Relaxed structures: R-3m KSmS2(10-14) on F-43m InP(110)

2 cells of KSmS2(10-14) on 3 of InP(110), with [1-210] along [1-10]; the film is strained by +1.5% and +1.2% in the plane and −0.2% along its normal. The learned potential PET-MAD placed the film on the substrate, for up to three pairs of terminations. DFT then relaxed up to 6 Å on each side of the interface, with the rest of the substrate held and the rest of the film rigid, and the same atoms of each slab alone.

The interface (33 In, 14 K, 33 P, 28 S and 14 Sm atoms), relaxed in r2SCAN+rVV10:
122
Lattice="4.162 0 0 0 17.658 0 0 0 56" pbc="T T F"
P 2.079 4.235 7.346
P 2.079 10.121 7.346
P 2.079 16.007 7.346
In 4.16 5.468 8.007
In 4.16 11.354 8.007
In 4.16 17.24 8.007
In 2.084 2.93 9.567
In 2.084 8.816 9.567
In 2.084 14.702 9.567
P 0.002 1.466 9.666
P 0.002 7.352 9.666
P 0.002 13.238 9.666
P 2.082 4.383 11.7
P 2.082 10.269 11.7
P 2.082 16.155 11.7
In 0.002 5.865 11.76
In 0.002 11.752 11.76
In 0.002 17.637 11.76
P 0 1.472 13.806
In 2.081 2.943 13.806
P 0 7.357 13.806
In 2.081 8.829 13.806
P 0 13.243 13.806
In 2.081 14.715 13.806
In 0 0 15.887
P 2.081 4.415 15.887
In 0 5.886 15.887
P 2.081 10.3 15.887
In 0 11.772 15.887
P 2.081 16.186 15.887
P 0 1.472 17.969
In 2.081 2.943 17.969
P 0 7.357 17.969
In 2.081 8.829 17.969
P 0 13.243 17.969
In 2.081 14.715 17.969
In 0 0 20.05
P 2.081 4.415 20.05
In 0 5.886 20.05
P 2.081 10.3 20.05
In 0 11.772 20.05
P 2.081 16.186 20.05
P 0 1.472 22.131
In 2.081 2.943 22.131
P 0 7.357 22.131
In 2.081 8.829 22.131
P 0 13.243 22.131
In 2.081 14.715 22.131
P 2.077 4.494 24.13
In 4.158 17.558 24.12
In 4.16 11.801 24.246
P 2.076 16.139 24.219
In 4.157 5.952 24.267
P 2.078 10.278 24.258
In 2.077 2.833 26.005
P 4.159 1.43 26.127
P 4.159 13.402 26.264
In 2.066 8.803 26.371
P 4.147 7.285 26.488
In 2.08 14.87 26.459
In 0.017 0.027 28.213
P 2.059 3.964 28.21
In 4.14 5.332 28.22
In 4.131 11.757 28.155
P 2.051 10.305 28.392
P 2.102 16.284 28.603
S 4.118 13.054 30.42
K 2.046 7.444 30.699
S 4.131 1.297 30.904
S 4.133 5.138 30.927
Sm 2.05 3.183 30.98
Sm 2.04 11.33 31.059
K 0.118 15.915 31.104
S 4.123 9.518 31.342
S 2.043 2.828 33.781
S 2.037 11.6 33.836
Sm 4.122 0.927 33.865
K 4.108 13.994 33.912
S 2.042 16.634 33.932
K 4.121 5.396 33.966
Sm 4.119 9.623 34
S 2.039 7.744 34.122
S 4.121 0.716 36.753
S 4.121 9.545 36.753
K 2.039 3.309 36.885
Sm 2.039 7.723 36.885
K 2.039 12.138 36.885
Sm 2.039 16.552 36.885
S 4.12 5.899 37.02
S 4.12 14.728 37.02
S 2.04 7.569 39.731
S 2.04 16.399 39.731
K 4.12 1.333 39.863
Sm 4.12 5.748 39.863
K 4.12 10.162 39.863
Sm 4.12 14.577 39.863
S 2.039 3.924 39.998
S 2.039 12.753 39.998
S 4.121 5.594 42.709
S 4.121 14.423 42.709
Sm 2.039 3.773 42.841
K 2.039 8.187 42.842
Sm 2.039 12.602 42.841
K 2.039 17.016 42.842
S 4.12 1.949 42.977
S 4.12 10.778 42.977
S 2.039 3.732 45.604
S 2.039 12.561 45.604
Sm 4.12 1.891 45.754
K 4.119 6.231 45.764
S 2.035 8.811 45.82
Sm 4.12 10.72 45.754
K 4.119 15.06 45.764
S 2.035 17.64 45.82
Sm 2.04 8.654 48.448
Sm 2.04 17.483 48.448
S 4.118 1.74 48.488
S 4.118 10.569 48.488
K 2.041 4.325 48.797
S 4.119 6.934 48.811
K 2.041 13.154 48.797
S 4.119 15.763 48.811

The strained slab of R-3m KSmS2(10-14) alone (14 K, 28 S and 14 Sm atoms), relaxed in r2SCAN+rVV10:
56
Lattice="4.162 0 0 0 17.658 0 0 0 32" pbc="T T F"
S 4.111 4.767 6.968
K 2.029 7.305 6.962
S 4.111 13.596 6.969
K 2.031 16.135 6.963
S 4.111 1.027 7.253
Sm 2.03 2.986 7.304
S 4.111 9.856 7.253
Sm 2.03 11.815 7.304
Sm 4.111 0.863 10.041
S 2.03 2.83 9.985
Sm 4.111 9.691 10.041
S 2.03 11.659 9.985
K 4.111 5.362 10.062
K 4.11 14.191 10.061
S 2.03 7.814 10.181
S 2.03 16.643 10.181
S 4.112 0.791 12.887
S 4.112 9.62 12.887
K 2.029 3.384 13.02
Sm 2.029 7.799 13.019
K 2.029 12.213 13.02
Sm 2.029 16.628 13.019
S 4.11 5.974 13.155
S 4.11 14.803 13.155
S 2.03 7.645 15.866
S 2.03 16.474 15.866
K 4.11 1.409 15.998
Sm 4.11 5.823 15.997
K 4.11 10.238 15.998
Sm 4.11 14.652 15.997
S 2.029 3.999 16.133
S 2.029 12.828 16.133
S 4.112 5.669 18.844
S 4.112 14.498 18.844
Sm 2.029 3.848 18.976
K 2.029 8.262 18.976
Sm 2.029 12.677 18.976
K 2.029 17.091 18.976
S 4.11 2.024 19.111
S 4.11 10.853 19.111
S 2.029 3.807 21.739
S 2.029 12.636 21.739
Sm 4.111 1.966 21.889
K 4.109 6.306 21.899
Sm 4.111 10.795 21.889
K 4.109 15.135 21.899
S 2.026 0.057 21.954
S 2.026 8.886 21.954
S 4.108 1.815 24.623
Sm 2.03 8.729 24.582
S 4.108 10.644 24.623
Sm 2.03 17.558 24.582
K 2.031 4.4 24.931
S 4.109 7.01 24.946
K 2.031 13.229 24.931
S 4.109 15.839 24.946
